Relaxed point defects in Cu3Cs3Sb2O8 (R-3m)

Each is one defect in a periodic cell, named by the atoms that it adds and removes. Nearby atoms may have rearranged, and its site needn't be the most stable one. Unless it was free, the lattice is the bulk crystal's, which may come from another functional.

One O vacancy (Cs9Cu9O23Sb6, charge +2, atomic moments summing to 2 μB), loosely relaxed in r2SCAN:
47
Lattice="-3.306 -1.9087 -8.984 -9.9179 5.7261 0 0 11.4522 0" pbc="T T T"
Cu -3.336 3.854 -8.719
Cu -8.249 12.36 -8.717
O -5.014 0.735 -7.279
O -9.908 3.948 -7.267
O -11.447 6.62 -7.268
O -4.983 6.699 -7.276
O -6.606 9.511 -7.278
O -11.787 12.466 -7.283
O -8.333 6.635 -7.196
Cs -6.635 3.738 -6.933
O -3.385 4.084 -6.9
Cs -9.994 9.559 -6.939
O -8.073 12.203 -6.898
Cs -3.214 9.592 -6.773
Sb -9.9 5.732 -6.575
Sb -3.412 5.954 -6.475
Sb -6.468 11.243 -6.475
O -10.019 5.673 -4.736
O -3.41 6.527 -4.717
O -5.977 10.956 -4.714
Cs -3.406 1.931 -4.412
Cs -6.663 7.601 -4.44
Cs -9.95 13.252 -4.416
O -6.176 3.532 -4.236
O -9.95 10.053 -4.238
Sb -3.357 9.513 -2.844
Sb -6.535 3.713 -2.435
Sb -9.964 9.656 -2.435
Cs -9.948 5.705 -2.013
Cs -3.35 5.747 -2.038
Cs -6.611 11.398 -2.031
O -1.626 2.993 -1.9
O -6.672 5.547 -1.898
O -8.444 8.621 -1.898
O -1.87 8.688 -1.879
O -3.323 11.213 -1.881
O -8.137 14.265 -1.902
O -4.789 8.685 -1.817
O -5.045 2.929 -1.529
O -9.898 11.339 -1.531
Cu -1.709 2.8 -0.093
Cu -6.66 5.727 -0.087
Cu -8.282 8.543 -0.088
Cu -1.852 8.708 -0.092
Cu -3.298 11.222 -0.094
Cu -8.345 14.292 -0.095
Cu -4.82 8.663 -0.023

One O vacancy (Cs9Cu9O23Sb6), relaxed in r2SCAN:
47
Lattice="-3.306 -1.9087 -8.984 -9.9179 5.7261 0 0 11.4522 0" pbc="T T T"
Cu -13.206 9.581 -8.95
Cu -8.221 0.944 -8.948
O -5.004 0.845 -7.177
O -9.976 3.906 -7.17
O -11.521 6.586 -7.17
O -8.392 6.605 -7.158
O -4.882 6.701 -7.193
O -6.553 9.596 -7.193
O -11.685 12.415 -7.176
O -3.317 3.994 -7.124
Cs -9.924 9.542 -7.051
O -8.115 12.305 -7.122
Cs -6.615 3.808 -7.048
Cs -3.309 9.538 -6.843
Sb -9.953 5.705 -6.518
Sb -3.334 5.81 -6.516
Sb -6.55 11.382 -6.516
O -10.046 5.654 -4.67
O -3.337 5.953 -4.671
O -6.43 11.31 -4.671
Cs -3.329 2.073 -4.401
Cs -6.761 7.547 -4.416
Cs -9.784 13.251 -4.401
O -6.536 3.764 -4.321
O -9.915 9.629 -4.322
Sb -3.324 9.532 -2.752
Sb -6.59 3.799 -2.472
Sb -9.917 9.565 -2.473
Cs -10.006 5.67 -1.921
Cs -3.313 5.819 -1.936
O -1.826 8.677 -1.85
O -3.314 11.256 -1.851
Cs -6.532 11.396 -1.936
O -5.028 2.939 -1.784
O -1.575 2.963 -1.834
O -6.646 5.6 -1.831
O -8.387 8.615 -1.831
O -4.801 8.679 -1.819
O -9.88 11.349 -1.786
O -8.137 14.327 -1.832
Cu -1.633 2.86 -0.011
Cu -6.665 5.706 -0.006
Cu -8.305 8.55 -0.006
Cu -4.911 8.615 -0.008
Cu -1.729 8.662 -0.035
Cu -3.279 11.347 -0.036
Cu -8.255 14.328 -0.009

One O vacancy (Cs9Cu9O23Sb6, charge +1, atomic moments summing to 1 μB), loosely relaxed in r2SCAN:
47
Lattice="-3.306 -1.9087 -8.984 -9.9179 5.7261 0 0 11.4522 0" pbc="T T T"
Cu -3.345 3.842 -8.719
Cu -8.259 12.355 -8.71
O -5.009 0.743 -7.272
O -9.917 3.936 -7.252
O -11.459 6.618 -7.254
O -6.607 9.514 -7.257
O -11.78 12.463 -7.269
O -8.331 6.632 -7.178
O -4.981 6.696 -7.249
Cs -9.984 9.548 -6.952
Cs -6.639 3.743 -6.943
O -3.379 4.065 -6.893
O -8.081 12.215 -6.884
Cs -3.22 9.586 -6.803
Sb -9.904 5.728 -6.578
Sb -3.405 5.937 -6.476
Sb -6.471 11.255 -6.479
O -10.015 5.671 -4.733
O -3.391 6.476 -4.703
O -5.986 10.994 -4.708
Cs -3.421 1.913 -4.393
Cs -6.643 7.611 -4.417
Cs -9.963 13.242 -4.391
O -6.181 3.538 -4.229
O -9.931 10.037 -4.235
Sb -3.349 9.508 -2.825
Sb -6.536 3.713 -2.421
Sb -9.961 9.648 -2.426
Cs -9.953 5.698 -1.993
Cs -3.356 5.762 -1.989
Cs -6.592 11.378 -1.993
O -1.626 2.979 -1.909
O -6.667 5.55 -1.9
O -8.436 8.617 -1.901
O -1.861 8.676 -1.872
O -3.307 11.216 -1.882
O -8.145 14.265 -1.905
O -4.797 8.681 -1.826
O -5.049 2.909 -1.531
O -9.914 11.34 -1.54
Cu -1.705 2.794 -0.093
Cu -6.656 5.721 -0.082
Cu -8.281 8.546 -0.083
Cu -1.844 8.712 -0.076
Cu -3.282 11.229 -0.085
Cu -8.349 14.293 -0.09
Cu -4.834 8.652 -0.017
